Relaxed point defects in Bi4Ti3O12 (Pc)

Each is one defect in a periodic cell, named by the atoms that it adds and removes. Nearby atoms may have rearranged, and its site needn't be the most stable one. Unless it was free, the lattice is the bulk crystal's, which may come from another functional.

V in place of one Ti atom (Bi32O96Ti23V, charge +1), loosely relaxed in r2SCAN:
152
Lattice="-1.7702 0 10.7834 -0.8851 -10.8208 5.3917 16.7893 0 -0.0022" pbc="T T T"
O 5.602 -0.196 0.149
Bi 7.276 -1.329 1.273
O 1.019 -2.667 1.646
O 13.638 -2.405 1.59
Bi 11.586 -1.337 2.037
O 11.328 -3.64 2.467
Ti 13.574 -4.029 2.581
O 5.6 -2.61 2.633
Bi -0.419 -1.289 2.646
O 5.162 -5.218 2.845
O 15.291 -4.377 2.909
Bi 2.07 -3.964 3.084
O 9.572 -5.565 3.299
O 9.555 -0.157 3.291
O 3.062 -7.069 3.638
O 8.932 -2.927 3.562
O 3.061 -1.657 3.65
O 12.801 -5.566 3.797
O 12.795 -0.137 3.798
Ti 4.777 -6.772 3.898
Ti 4.78 -1.361 3.896
Bi 6.828 -4.075 3.971
O 13.187 -8.385 4.289
O 0.573 -8.159 4.336
O 0.6 -5.455 4.344
O 13.199 -2.971 4.272
O 0.573 -2.75 4.326
O 0.573 -0.035 4.338
O 7.096 -6.405 4.516
O 7.081 -1 4.509
Ti 9.019 -6.777 4.577
Ti 9.007 -1.368 4.578
Bi 11.148 -4.035 4.704
O 10.885 -1.745 5.143
O 10.898 -7.178 5.168
Bi 15.897 -9.607 5.326
O 5.157 -8.209 5.327
Ti 13.102 -6.744 5.255
Bi 15.894 -4.189 5.341
O 5.16 -2.802 5.329
Ti 13.133 -1.357 5.29
O 4.719 -5.605 5.541
O 4.713 -0.198 5.543
O 14.817 -6.422 5.633
O 14.844 -1.019 5.64
Bi 1.617 -6.88 5.784
Bi 1.624 -1.466 5.765
O 9.107 -10.654 5.984
O 9.145 -5.256 6.004
O 2.618 -9.167 6.329
O 8.503 -7.876 6.274
O 2.622 -3.741 6.331
O 8.49 -2.486 6.254
O 12.33 -5.293 6.513
O 12.34 -10.582 6.588
Ti 4.333 -9.46 6.59
Ti 4.336 -4.049 6.59
Bi 6.387 -6.741 6.67
Bi 6.381 -1.327 6.666
O 0.143 -10.777 7.046
O 0.13 -8.071 7.039
O 12.762 -7.93 7.021
O 0.158 -5.364 7.036
O 0.138 -2.656 7.03
O 12.745 -2.452 6.965
O 6.636 -9.818 7.201
O 6.65 -4.411 7.21
Ti 8.569 -9.458 7.274
Ti 8.575 -4.031 7.28
Bi 10.612 -6.717 7.405
Bi 10.721 -1.335 7.399
O 10.432 -9.058 7.854
O 10.445 -3.653 7.857
V 12.683 -9.414 7.961
O 4.709 -8.02 8.024
Bi 15.454 -6.627 8.035
Ti 12.674 -4.057 7.975
O 4.714 -2.609 8.024
Bi 15.451 -1.237 8.041
O 4.267 -10.628 8.234
O 4.272 -5.214 8.236
O 14.3 -9.755 8.275
O 14.394 -4.403 8.313
Bi 1.168 -9.367 8.482
Bi 1.184 -3.943 8.475
O 8.697 -5.582 8.684
O 8.671 -0.162 8.684
O 8.034 -8.334 8.952
O 2.174 -7.066 9.043
O 8.063 -2.931 8.961
O 2.176 -1.654 9.045
O 11.876 -5.575 9.195
O 11.894 -0.157 9.217
Ti 3.892 -6.769 9.29
Ti 3.895 -1.36 9.29
Bi 5.939 -9.49 9.359
Bi 5.943 -4.077 9.364
O 12.305 -8.413 9.62
O -0.316 -8.172 9.738
O -0.275 -5.463 9.728
O 12.325 -2.984 9.677
O -0.307 -2.758 9.728
O -0.279 -0.048 9.734
O 6.2 -6.403 9.907
O 6.204 -1.005 9.9
Ti 8.123 -6.79 9.977
Ti 8.137 -1.367 9.977
Bi 10.274 -9.494 10.085
Bi 10.255 -4.076 10.101
O 9.998 -7.177 10.542
O 10.017 -1.724 10.569
O 4.271 -8.211 10.72
Ti 12.233 -6.785 10.667
Bi 15.014 -4.197 10.714
O 4.271 -2.803 10.72
Ti 12.24 -1.401 10.665
Bi -1.755 -9.585 10.82
O 3.827 -5.606 10.935
O 13.949 -6.438 10.993
O 13.946 -1.01 11.022
Bi 0.752 -6.88 11.163
Bi 0.739 -1.468 11.16
O 8.228 -10.661 11.378
O 8.25 -5.246 11.379
O 1.734 -9.164 11.732
O 7.606 -7.888 11.656
O 1.732 -3.751 11.74
O 7.61 -2.481 11.652
O 11.454 -10.672 11.902
O 11.457 -5.249 11.882
Ti 3.45 -9.46 11.985
Ti 3.45 -4.05 11.985
Bi 5.495 -6.743 12.061
O 11.865 -7.857 12.347
O -0.725 -10.77 12.442
O -0.755 -8.079 12.425
O -0.724 -5.373 12.425
O 5.754 -9.819 12.597
O 5.761 -4.413 12.595
Ti 7.684 -9.46 12.664
Ti 7.688 -4.042 12.665
Bi 9.822 -6.753 12.775
O 9.551 -9.068 13.246
Ti 11.796 -9.452 13.381
O 3.829 -8.021 13.419
Bi 14.57 -6.629 13.436
O 3.389 -10.628 13.629
O 13.515 -9.803 13.706
Bi 0.297 -9.351 13.89
O 7.165 -8.338 14.351
Bi 5.061 -9.492 14.755
Bi 9.364 -9.466 15.47

V in place of one Ti atom (Bi32O96Ti23V, charge -1, atomic moments summing to 1.9 μB), loosely relaxed in r2SCAN:
152
Lattice="-1.7702 0 10.7834 -0.8851 -10.8208 5.3917 16.7893 0 -0.0022" pbc="T T T"
O 5.623 -0.194 0.129
Bi 7.247 -1.33 1.274
O 1.026 -2.666 1.645
O 13.63 -2.427 1.592
Bi 11.592 -1.339 2.014
O 11.322 -3.649 2.459
Ti 13.562 -4.043 2.595
O 5.598 -2.613 2.624
Bi -0.428 -1.226 2.66
O 5.167 -5.214 2.836
O 15.277 -4.405 2.913
Bi 2.066 -3.956 3.093
O 9.577 -5.573 3.29
O 9.52 -0.157 3.284
O 3.053 -7.076 3.642
O 8.928 -2.931 3.561
O 3.046 -1.68 3.654
O 12.77 -5.574 3.805
O 12.773 -0.162 3.803
Ti 4.776 -6.784 3.895
Ti 4.769 -1.368 3.904
Bi 6.82 -4.077 3.969
O 13.188 -8.395 4.288
O 0.591 -8.177 4.333
O 0.6 -5.463 4.329
O 13.191 -2.98 4.285
O 0.582 -2.771 4.34
O 0.584 -0.075 4.353
O 7.103 -6.38 4.485
O 7.074 -1.018 4.519
Ti 9.014 -6.782 4.574
Ti 9.002 -1.374 4.579
Bi 11.151 -4.067 4.706
O 10.875 -1.748 5.148
O 10.877 -7.17 5.159
Bi 15.911 -9.603 5.337
O 5.193 -8.151 5.264
Ti 13.118 -6.78 5.294
Bi 15.905 -4.205 5.345
O 5.162 -2.805 5.342
Ti 13.116 -1.369 5.294
O 4.711 -5.581 5.526
O 14.838 -6.433 5.611
O 14.828 -1.012 5.634
O 4.709 -0.209 5.559
Bi 1.683 -6.936 5.777
Bi 1.629 -1.466 5.768
O 9.097 -10.655 5.987
O 9.123 -5.248 5.988
O 8.465 -7.897 6.248
O 2.619 -3.743 6.348
O 8.491 -2.481 6.261
O 2.603 -9.069 6.438
O 12.326 -10.657 6.499
O 12.329 -5.25 6.501
V 4.404 -9.447 6.644
Bi 6.38 -6.74 6.642
Ti 4.337 -4.044 6.6
Bi 6.375 -1.34 6.682
O 0.174 -10.78 7.032
O 0.148 -8.059 7.027
O 12.743 -7.843 6.983
O 0.155 -5.355 7.05
O 0.137 -2.651 7.036
O 12.742 -2.431 6.981
O 6.593 -9.804 7.186
O 6.643 -4.394 7.206
Ti 8.55 -9.452 7.275
Ti 8.568 -4.044 7.273
Bi 10.707 -6.749 7.406
Bi 10.698 -1.338 7.4
O 10.416 -9.069 7.847
O 10.435 -3.653 7.856
Ti 12.675 -9.454 7.989
O 4.756 -7.998 8.028
Ti 12.676 -4.042 7.992
O 4.721 -2.601 8.033
Bi 15.455 -1.227 8.024
Bi -1.307 -6.653 8.054
O 4.276 -5.209 8.237
O 4.235 -10.648 8.29
O 14.396 -9.805 8.306
O 14.391 -4.393 8.327
Bi 1.285 -9.339 8.386
Bi 1.186 -3.944 8.467
O 8.672 -5.568 8.687
O 8.672 -0.161 8.682
O 8.021 -8.331 8.941
O 2.201 -7.088 9.001
O 8.042 -2.922 8.953
O 2.17 -1.643 9.051
O 11.882 -5.574 9.196
O 11.882 -0.165 9.195
Ti 3.915 -6.769 9.285
Ti 3.887 -1.343 9.317
Bi 5.919 -9.51 9.378
Bi 5.946 -4.064 9.36
O 12.295 -8.392 9.673
O -0.299 -8.153 9.724
O -0.274 -5.454 9.735
O 12.304 -2.981 9.682
O -0.31 -2.758 9.734
O -0.28 -0.056 9.732
O 6.193 -6.401 9.907
O 6.197 -1.004 9.9
Ti 8.116 -6.784 9.967
Ti 8.12 -1.367 9.975
Bi 10.259 -9.479 10.098
Bi 10.261 -4.068 10.1
O 9.986 -7.173 10.544
O 9.989 -1.751 10.553
Bi -1.758 -9.581 10.711
O 4.278 -8.224 10.705
Ti 12.233 -6.779 10.686
Bi 15.016 -4.192 10.735
O 4.276 -2.814 10.719
Ti 12.233 -1.367 10.686
O 3.826 -5.617 10.933
O 13.95 -6.428 11.003
O 13.95 -1.005 11.005
Bi 0.749 -6.891 11.166
Bi 0.747 -1.476 11.17
O 8.228 -10.657 11.377
O 8.236 -5.247 11.377
O 7.595 -2.486 11.648
O 1.732 -9.167 11.738
O 7.597 -7.89 11.65
O 1.736 -3.755 11.726
O 11.438 -10.656 11.89
O 11.441 -5.25 11.888
Ti 3.451 -9.464 11.985
Ti 3.45 -4.059 11.99
Bi 5.496 -6.737 12.064
O -0.729 -10.766 12.431
O -0.733 -8.072 12.428
O 11.861 -7.843 12.372
O -0.721 -5.375 12.424
O 5.752 -9.82 12.584
O 5.762 -4.418 12.597
Ti 7.669 -9.455 12.665
Ti 7.686 -4.041 12.664
Bi 9.814 -6.753 12.792
O 9.546 -9.064 13.246
Ti 11.787 -9.452 13.379
O 3.834 -8.013 13.387
Bi -2.205 -6.642 13.44
O 3.387 -10.618 13.622
O 13.504 -9.81 13.718
Bi 0.307 -9.374 13.868
O 7.149 -8.336 14.34
Bi 5.022 -9.484 14.765
Bi 9.372 -9.479 15.487

V in place of one Ti atom (Bi32O96Ti23V, atomic moments summing to 0.9 μB), loosely relaxed in r2SCAN:
152
Lattice="-1.7702 0 10.7834 -0.8851 -10.8208 5.3917 16.7893 0 -0.0022" pbc="T T T"
O 5.65 -0.174 0.12
Bi 7.252 -1.314 1.283
O 1.024 -2.648 1.637
O 13.633 -2.431 1.593
Bi 11.587 -1.341 2.01
O 11.316 -3.659 2.459
Ti 13.56 -4.043 2.597
O 5.612 -2.631 2.642
Bi 16.335 -1.217 2.631
O 5.157 -5.23 2.846
O 15.282 -4.392 2.933
Bi 2.079 -3.924 3.073
O 9.543 -5.57 3.294
O 9.553 -0.16 3.294
O 3.066 -7.075 3.649
O 8.912 -2.922 3.553
O 3.072 -1.659 3.633
O 12.777 -5.576 3.805
O 12.773 -0.164 3.807
Ti 4.785 -6.781 3.903
Ti 4.791 -1.355 3.89
Bi 6.837 -4.084 3.974
O 13.194 -8.392 4.288
O 0.588 -8.157 4.349
O 0.604 -5.448 4.347
O 13.189 -2.983 4.288
O 0.58 -2.745 4.339
O 0.607 -0.034 4.345
O 7.069 -6.426 4.512
O 7.077 -0.99 4.509
Ti 9.005 -6.788 4.578
Ti 9.011 -1.372 4.581
Bi 11.148 -4.075 4.706
O 10.877 -7.166 5.151
O 10.874 -1.762 5.156
Bi -0.875 -9.583 5.346
O 5.176 -8.23 5.325
Ti 13.119 -6.78 5.293
Bi 15.893 -4.168 5.329
O 5.161 -2.803 5.329
Ti 13.118 -1.368 5.294
O 4.709 -5.61 5.542
O 4.712 -0.189 5.516
O 14.838 -6.42 5.631
O 14.839 -1.012 5.623
Bi 1.605 -6.829 5.774
Bi 1.629 -1.469 5.78
O 9.115 -10.663 5.987
O 9.107 -5.249 5.983
O 2.684 -9.216 6.321
O 8.491 -7.894 6.26
O 2.625 -3.749 6.344
O 8.467 -2.487 6.252
O 12.331 -10.66 6.502
O 12.33 -5.248 6.499
V 4.316 -9.451 6.61
Ti 4.346 -4.055 6.594
Bi 6.381 -6.77 6.665
Bi 6.386 -1.331 6.669
O 0.16 -10.762 7.047
O 0.154 -8.065 7.041
O 12.749 -7.84 6.984
O 0.168 -5.359 7.031
O 0.144 -2.65 7.039
O 12.747 -2.43 6.983
O 6.64 -9.809 7.199
O 6.629 -4.418 7.205
Ti 8.574 -9.457 7.274
Ti 8.561 -4.048 7.271
Bi 10.702 -6.75 7.4
Bi 10.705 -1.337 7.406
O 10.43 -3.655 7.848
O 10.438 -9.064 7.854
Ti 12.674 -9.452 7.988
O 4.693 -8.038 8.004
Bi 15.454 -6.624 8.026
Ti 12.677 -4.042 7.987
O 4.72 -2.615 8.031
Bi 15.461 -1.214 8.043
O 4.306 -10.664 8.187
O 4.264 -5.221 8.236
O 14.393 -9.807 8.321
O 14.399 -4.398 8.308
Bi 1.148 -9.358 8.529
Bi 1.194 -3.934 8.478
O 8.666 -5.573 8.683
O 8.666 -0.162 8.684
O 8.035 -2.928 8.948
O 8.041 -8.34 8.953
O 2.174 -7.067 9.053
O 2.182 -1.657 9.054
O 11.893 -5.574 9.195
O 11.894 -0.164 9.197
Ti 3.894 -6.779 9.286
Ti 3.902 -1.348 9.302
Bi 5.953 -9.493 9.351
Bi 5.947 -4.077 9.361
O 12.308 -8.392 9.683
O -0.314 -8.163 9.739
O -0.279 -5.452 9.731
O 12.306 -2.981 9.677
O -0.299 -2.751 9.731
O -0.276 -0.041 9.74
O 6.187 -6.422 9.893
O 6.195 -1.013 9.897
Ti 8.124 -6.782 9.971
Ti 8.121 -1.374 9.971
Bi 10.261 -9.48 10.101
Bi 10.263 -4.07 10.095
O 9.993 -7.164 10.547
O 9.993 -1.76 10.546
Bi 15.002 -9.599 10.738
O 4.274 -8.213 10.713
Ti 12.232 -6.778 10.684
Bi 15.018 -4.18 10.725
O 4.266 -2.803 10.725
Ti 12.232 -1.368 10.686
O 3.825 -5.611 10.931
O 13.951 -6.423 11.027
O 13.951 -1.013 11.025
Bi 0.744 -6.865 11.17
Bi 0.751 -1.461 11.167
O 8.231 -10.663 11.38
O 8.219 -5.251 11.373
O 7.597 -7.896 11.648
O 7.594 -2.487 11.647
O 1.735 -9.156 11.723
O 1.739 -3.745 11.748
O 11.447 -10.66 11.892
O 11.447 -5.247 11.893
Ti 3.455 -9.46 11.974
Ti 3.461 -4.059 11.988
Bi 5.505 -6.75 12.058
O -0.723 -10.769 12.43
O -0.749 -8.058 12.428
O 11.861 -7.84 12.376
O -0.725 -5.354 12.43
O 5.75 -9.822 12.581
O 5.745 -4.423 12.594
Ti 7.673 -9.458 12.667
Ti 7.678 -4.044 12.661
Bi 9.82 -6.755 12.796
O 9.549 -9.065 13.244
Ti 11.794 -9.453 13.383
O 3.826 -8.029 13.408
Bi 14.565 -6.627 13.416
O 3.392 -10.639 13.595
O 13.516 -9.801 13.703
Bi 0.302 -9.339 13.867
O 7.149 -8.338 14.34
Bi 5.029 -9.497 14.769
Bi 9.374 -9.48 15.486

V in place of one Ti atom (Bi32O96Ti23V, charge -2, atomic moments summing to 2.7 μB), loosely relaxed in r2SCAN:
152
Lattice="-1.7702 0 10.7834 -0.8851 -10.8208 5.3917 16.7893 0 -0.0022" pbc="T T T"
O 5.548 -0.222 0.168
Bi 7.304 -1.296 1.291
O 1.033 -2.645 1.635
O 13.654 -2.419 1.594
Bi 11.572 -1.3 1.992
O 11.333 -3.62 2.457
Ti 13.542 -4.023 2.593
O 5.61 -2.596 2.64
Bi 16.337 -1.213 2.62
O 5.131 -5.194 2.864
O 15.266 -4.415 2.924
Bi 2.069 -3.939 3.071
O 9.479 -0.211 3.237
O 9.63 -5.567 3.305
O 8.926 -2.958 3.565
O 3.071 -7.078 3.655
O 3.068 -1.691 3.667
O 12.752 -5.576 3.798
O 12.787 -0.185 3.797
Ti 4.789 -6.752 3.911
Ti 4.787 -1.361 3.916
Bi 6.843 -4.06 3.989
O 13.199 -8.395 4.294
O 0.584 -8.171 4.334
O 0.595 -5.465 4.329
O 13.228 -2.987 4.291
O 0.584 -2.764 4.332
O 0.602 -0.06 4.334
O 7.065 -6.376 4.488
O 7.045 -1.01 4.512
Ti 8.985 -6.802 4.635
Ti 9.017 -1.353 4.591
Bi 11.093 -4.096 4.698
O 10.891 -1.75 5.143
O 10.905 -7.185 5.16
Bi 15.893 -9.603 5.312
O 5.174 -8.218 5.326
Ti 13.098 -6.778 5.29
Bi 15.888 -4.19 5.311
O 5.159 -2.813 5.35
Ti 13.11 -1.39 5.277
O 14.827 -6.397 5.618
O 4.691 -5.621 5.558
O 14.832 -1.002 5.635
O 4.685 -0.214 5.574
Bi 1.638 -6.885 5.764
Bi 1.631 -1.475 5.763
O 9.164 -10.723 5.917
O 9.134 -5.221 5.972
O 8.491 -7.85 6.193
O 8.459 -2.499 6.244
O 2.639 -9.123 6.37
O 2.627 -3.746 6.361
O 12.337 -10.646 6.48
O 12.32 -5.241 6.492
Ti 4.37 -9.475 6.607
Ti 4.347 -4.076 6.612
Bi 6.44 -6.791 6.675
Bi 6.397 -1.334 6.678
O 0.161 -10.762 7.027
O 0.144 -8.053 7.027
O 12.801 -7.823 6.995
O 0.149 -5.353 7.024
O 0.14 -2.648 7.028
O 12.756 -2.424 6.99
O 6.502 -9.83 7.177
O 6.633 -4.442 7.215
Ti 8.56 -4.028 7.302
V 8.561 -9.479 7.36
Bi 10.661 -6.777 7.401
Bi 10.715 -1.326 7.401
O 10.544 -9.059 7.852
O 10.444 -3.634 7.852
Ti 12.664 -9.431 7.967
O 4.723 -7.999 8.041
Bi 15.445 -6.628 8.006
Ti 12.656 -4.052 7.976
O 4.734 -2.605 8.034
Bi 15.448 -1.217 8.006
O 4.204 -10.608 8.276
O 14.394 -9.831 8.329
O 4.238 -5.196 8.264
O 14.384 -4.417 8.313
Bi 1.202 -9.339 8.452
Bi 1.191 -3.939 8.455
O 8.675 -0.175 8.632
O 8.706 -5.568 8.68
O 8.008 -8.277 8.889
O 8.034 -2.945 8.951
O 2.191 -1.682 9.036
O 2.185 -7.078 9.053
O 11.88 -5.587 9.193
O 11.882 -0.176 9.19
Bi 5.957 -9.497 9.343
Ti 3.907 -6.753 9.3
Ti 3.909 -1.362 9.305
Bi 5.985 -4.042 9.381
O 12.342 -8.406 9.715
O -0.302 -8.172 9.722
O -0.294 -5.463 9.722
O 12.334 -2.993 9.679
O -0.298 -2.76 9.721
O -0.284 -0.051 9.724
O 6.183 -6.38 9.912
O 6.17 -0.992 9.901
Ti 8.114 -6.793 9.98
Ti 8.147 -1.305 10.024
Bi 10.307 -9.469 10.084
Bi 10.224 -4.078 10.089
O 10.007 -7.192 10.539
O 10.025 -1.786 10.531
Bi 15.004 -9.604 10.692
O 4.282 -8.219 10.733
Ti 12.216 -6.768 10.687
Bi 15.007 -4.183 10.707
O 4.278 -2.81 10.727
Ti 12.23 -1.391 10.671
O 13.939 -6.391 11.023
O 3.811 -5.622 10.966
O 13.953 -1.002 11.013
Bi 0.74 -6.88 11.152
Bi 0.747 -1.472 11.154
O 8.219 -10.659 11.345
O 8.26 -5.259 11.393
O 7.588 -7.913 11.608
O 7.582 -2.522 11.626
O 1.746 -3.734 11.74
O 1.746 -9.144 11.754
O 11.445 -10.642 11.887
O 11.424 -5.245 11.895
Ti 3.465 -9.463 12.001
Ti 3.465 -4.045 11.996
Bi 5.508 -6.753 12.069
O -0.729 -10.764 12.421
O -0.744 -8.054 12.422
O 11.881 -7.835 12.386
O -0.734 -5.351 12.417
O 5.739 -9.825 12.599
O 5.753 -4.436 12.616
Ti 7.689 -9.464 12.67
Ti 7.685 -4.048 12.696
Bi 9.794 -6.728 12.805
O 9.551 -9.07 13.234
Ti 11.778 -9.437 13.378
O 3.844 -8.011 13.429
Bi 14.564 -6.625 13.403
O 3.375 -10.611 13.658
O 13.501 -9.82 13.721
Bi 0.301 -9.346 13.848
O 7.148 -8.32 14.301
Bi 5.082 -9.482 14.767
Bi 9.353 -9.493 15.501

One interstitial F atom (Bi32FO96Ti24, charge -1), loosely relaxed in r2SCAN:
153
Lattice="-1.7702 0 10.7834 -0.8851 -10.8208 5.3917 16.7893 0 -0.0022" pbc="T T T"
O 5.6 -0.198 0.158
Bi 7.261 -1.344 1.271
O 0.989 -2.68 1.638
O 13.624 -2.417 1.588
Bi 11.573 -1.335 2.007
O 11.32 -3.651 2.453
Ti 13.546 -4.034 2.577
O 5.552 -2.606 2.61
Bi 16.308 -1.241 2.624
O 5.172 -5.233 2.801
O 15.257 -4.391 2.897
Bi 2.012 -3.978 3.084
O 9.526 -5.559 3.278
O 9.543 -0.148 3.284
O 3.085 -7.088 3.568
O 8.934 -2.921 3.556
O 3.036 -1.634 3.65
O 12.764 -5.572 3.792
O 12.772 -0.155 3.792
Ti 4.782 -6.779 3.884
Bi 6.805 -4.068 3.937
Ti 4.752 -1.367 3.894
O 13.173 -8.392 4.278
O 0.511 -8.196 4.306
O 0.551 -5.442 4.303
O 13.187 -2.982 4.277
O 0.554 -2.768 4.335
O 0.542 -0.074 4.348
O 7.066 -6.366 4.531
O 7.08 -1.031 4.506
Ti 8.983 -6.766 4.578
Ti 9.01 -1.367 4.569
Bi 11.142 -4.072 4.695
O 10.855 -7.162 5.144
O 10.892 -1.742 5.134
Bi 15.861 -9.61 5.326
Ti 13.11 -6.78 5.282
Bi 15.851 -4.186 5.32
O 5.141 -2.802 5.314
Ti 13.101 -1.372 5.281
O 5.148 -8.19 5.352
O 4.688 -5.584 5.517
O 14.829 -6.446 5.593
O 14.817 -1.033 5.619
O 4.723 -0.196 5.553
Bi 1.594 -6.886 5.755
Bi 1.591 -1.47 5.781
O 9.115 -10.632 5.973
O 9.144 -5.235 5.973
O 2.625 -9.157 6.339
O 8.448 -7.876 6.25
O 8.555 -2.442 6.268
O 2.618 -3.715 6.363
O 12.317 -10.646 6.49
O 12.337 -5.246 6.485
Ti 4.334 -9.465 6.603
Ti 4.336 -4.037 6.609
Bi 6.327 -6.676 6.695
Bi 6.386 -1.36 6.664
O 0.108 -10.808 7.001
O 12.733 -7.834 6.971
O 0.097 -5.342 6.995
O 0.091 -2.659 7.004
O 12.75 -2.428 6.975
O 0.167 -8.056 7.08
O 6.7 -4.32 7.139
O 6.623 -9.84 7.19
Ti 8.542 -9.434 7.259
Ti 8.589 -4.031 7.253
Bi 10.702 -6.746 7.39
Bi 10.688 -1.349 7.386
O 10.412 -9.05 7.842
O 10.472 -3.658 7.843
F 2.448 -6.115 7.872
Ti 12.665 -9.451 7.977
Bi 15.463 -6.655 8.048
Ti 12.673 -4.042 7.978
O 4.707 -2.586 8.016
Bi 15.427 -1.249 8.038
O 4.707 -8.019 8.059
O 4.259 -10.622 8.25
O 4.541 -5.202 8.212
O 14.382 -9.807 8.292
O 14.39 -4.408 8.309
Bi 1.163 -3.971 8.426
Bi 1.159 -9.414 8.532
O 8.662 -5.553 8.673
O 8.692 -0.142 8.69
O 8.009 -8.317 8.935
O 8.111 -2.9 8.94
O 2.16 -1.609 9.011
O 11.885 -5.577 9.186
O 11.872 -0.159 9.185
Ti 3.789 -6.793 9.26
Ti 3.874 -1.36 9.283
Bi 5.94 -9.494 9.38
Bi 5.972 -4.069 9.376
O 2.245 -7.635 9.605
O 12.287 -8.392 9.667
O -0.243 -5.498 9.708
O 12.31 -2.981 9.674
O -0.343 -2.757 9.722
O -0.323 -0.066 9.731
O -0.356 -8.212 9.759
O 6.219 -6.368 9.93
O 6.212 -1.017 9.908
Ti 8.125 -6.772 9.961
Ti 8.141 -1.364 9.973
Bi 10.257 -9.483 10.087
Bi 10.264 -4.066 10.084
O 9.975 -7.169 10.541
O 10.009 -1.746 10.55
Ti 12.224 -6.78 10.673
Bi 15.026 -4.227 10.72
O 4.256 -2.809 10.692
Ti 12.211 -1.372 10.669
Bi 14.971 -9.611 10.751
O 4.424 -8.239 10.792
O 3.779 -5.604 10.846
O 13.946 -6.455 10.981
O 13.926 -1.01 11
Bi 0.765 -6.976 11.213
Bi 0.692 -1.482 11.173
O 8.221 -10.639 11.361
O 8.238 -5.237 11.374
O 7.564 -7.894 11.644
O 1.714 -3.76 11.713
O 7.633 -2.457 11.655
O 1.744 -9.193 11.847
O 11.436 -10.651 11.879
O 11.437 -5.25 11.876
Ti 3.423 -4.065 11.948
Ti 3.481 -9.47 12.018
Bi 5.535 -6.758 12.039
O -0.756 -10.794 12.435
O -0.799 -8.12 12.439
O 11.848 -7.836 12.367
O -0.769 -5.374 12.439
O 5.762 -9.871 12.634
O 5.745 -4.345 12.555
Ti 7.68 -9.462 12.668
Ti 7.675 -4.036 12.657
Bi 9.818 -6.743 12.795
O 9.536 -9.052 13.236
Ti 11.771 -9.455 13.371
O 3.874 -8.03 13.445
Bi 14.544 -6.662 13.433
O 3.407 -10.622 13.651
O 13.481 -9.821 13.711
Bi 0.264 -9.394 13.884
O 7.118 -8.315 14.33
Bi 5.073 -9.495 14.785
Bi 9.365 -9.477 15.492
